Relaxed structures: R-3 CaPtF6(01-12) on Pnna BiNbO4(010)

1 cell of CaPtF6(01-12) on 1 of BiNbO4(010), with [2-1-10] along [001]; the film is strained by −1.7% and −1.7% in the plane and +0.6% along its normal. The learned potential PET-MAD placed the film on the substrate, for up to three pairs of terminations. DFT then relaxed up to 6 Å on each side of the interface, with the rest of the substrate held and the rest of the film rigid, and the same atoms of each slab alone.

The interface (8 Bi, 5 Ca, 30 F, 8 Nb, 32 O and 5 Pt atoms), relaxed in r2SCAN+rVV10:
88
Lattice="4.9798 0 0 0 5.6805 0 0 0 57.6" pbc="T T F"
Bi 3.579 4.158 7.262
O 4.368 2.336 7.837
O 0.292 5.044 7.981
O 2.464 0.698 9.04
O 2.586 3.715 9.057
Nb 3.707 1.892 9.606
Nb 1.115 4.854 9.721
O 4.965 0.695 10.389
O 0.068 3.488 10.361
O 2.889 2.359 11.376
O 2.036 5.189 11.477
Bi 1.369 1.42 12.571
Bi 3.611 4.26 12.571
O 2.907 0.469 13.724
O 2.073 3.31 13.724
O 0.025 2.041 14.819
O 4.955 4.881 14.819
Nb 3.735 0.859 15.489
Nb 1.245 3.699 15.489
O 2.465 2.041 16.159
O 2.515 4.881 16.159
O 4.563 0.469 17.253
O 0.417 3.31 17.253
Bi 1.121 1.42 18.407
Bi 3.859 4.26 18.407
O 4.563 2.371 19.561
O 0.417 5.211 19.561
O 2.465 0.799 20.655
O 2.515 3.639 20.655
Nb 3.735 1.981 21.325
Nb 1.245 4.821 21.325
O 0.025 0.799 21.995
O 4.955 3.639 21.995
O 2.907 2.371 23.089
O 2.073 5.211 23.089
Bi 1.369 1.42 24.243
Bi 3.611 4.26 24.243
O 2.931 0.48 25.346
O 2.096 3.342 25.464
O 0.047 2.04 26.474
O 4.836 4.788 26.488
Nb 3.873 0.761 27.093
Nb 1.258 3.722 27.261
O 2.505 2.034 27.742
O 2.297 5.128 27.892
O 4.632 0.507 28.843
O 0.646 3.178 28.982
Bi 1.467 1.27 29.447
F 4.251 1.899 31.555
F 0.757 5.448 32.545
F 1.678 2.391 32.593
Pt 0.091 1.472 33.225
Ca 2.563 4.292 33.279
F 3.486 0.542 33.836
F 4.413 3.174 33.884
F 0.927 1.027 34.952
F 1.798 3.925 35.336
F 3.301 1.892 36.423
F 4.202 4.523 36.379
Ca 0.161 0.767 37.049
Pt 2.642 3.599 37.058
F 1.069 2.701 37.73
F 1.955 5.283 37.705
F 3.489 3.276 38.772
F 4.295 0.426 39.127
F 1.735 1.006 40.167
F 0.846 4.107 40.194
Pt 0.157 0.107 40.853
Ca 2.645 2.948 40.854
F 4.445 1.788 41.511
F 3.559 4.887 41.536
F 1 5.462 42.578
F 1.805 2.611 42.934
F 3.336 0.612 44.001
F 4.225 3.192 43.974
Pt 2.647 2.292 44.66
Ca 0.155 5.133 44.66
F 1.089 1.37 45.347
F 1.991 4 45.306
F 3.528 1.96 46.357
F 4.445 4.859 46.81
F 0.96 2.713 47.876
F 1.89 5.349 47.924
Ca 2.853 1.603 48.418
Pt 0.31 4.416 48.543
F 4.634 0.442 49.218
F 3.71 3.493 49.173
F 1.149 3.985 50.197

The strained slab of R-3 CaPtF6(01-12) alone (5 Ca, 30 F and 5 Pt atoms), relaxed in r2SCAN+rVV10:
40
Lattice="4.9798 0 0 0 5.6805 0 0 0 32" pbc="T T F"
F 4.002 1.858 6.704
F 1.45 2.332 7.71
F 0.545 5.382 7.652
Pt 4.859 1.4 8.341
Ca 2.328 4.214 8.44
F 3.285 0.454 8.96
F 4.205 3.099 9.02
F 0.742 0.929 10.054
F 1.655 3.841 10.513
F 4.083 4.438 11.537
F 3.178 1.804 11.578
Ca 0.05 0.684 12.185
Pt 2.525 3.514 12.217
F 0.955 2.617 12.884
F 1.841 5.199 12.859
F 3.375 3.192 13.926
F 4.181 0.341 14.282
F 1.621 0.922 15.322
F 0.732 4.023 15.349
Pt 0.042 0.022 16.008
Ca 2.53 2.863 16.008
F 4.331 1.703 16.666
F 3.445 4.802 16.691
F 0.885 5.377 17.733
F 1.691 2.526 18.088
F 4.11 3.107 19.128
F 3.221 0.527 19.155
Pt 2.532 2.208 19.814
Ca 0.04 5.048 19.814
F 0.974 1.286 20.502
F 1.877 3.916 20.46
F 3.413 1.875 21.512
F 4.33 4.774 21.964
F 0.845 2.628 23.03
F 1.775 5.264 23.079
Ca 2.738 1.518 23.572
Pt 0.195 4.331 23.698
F 3.595 3.409 24.327
F 4.52 0.357 24.372
F 1.035 3.9 25.352
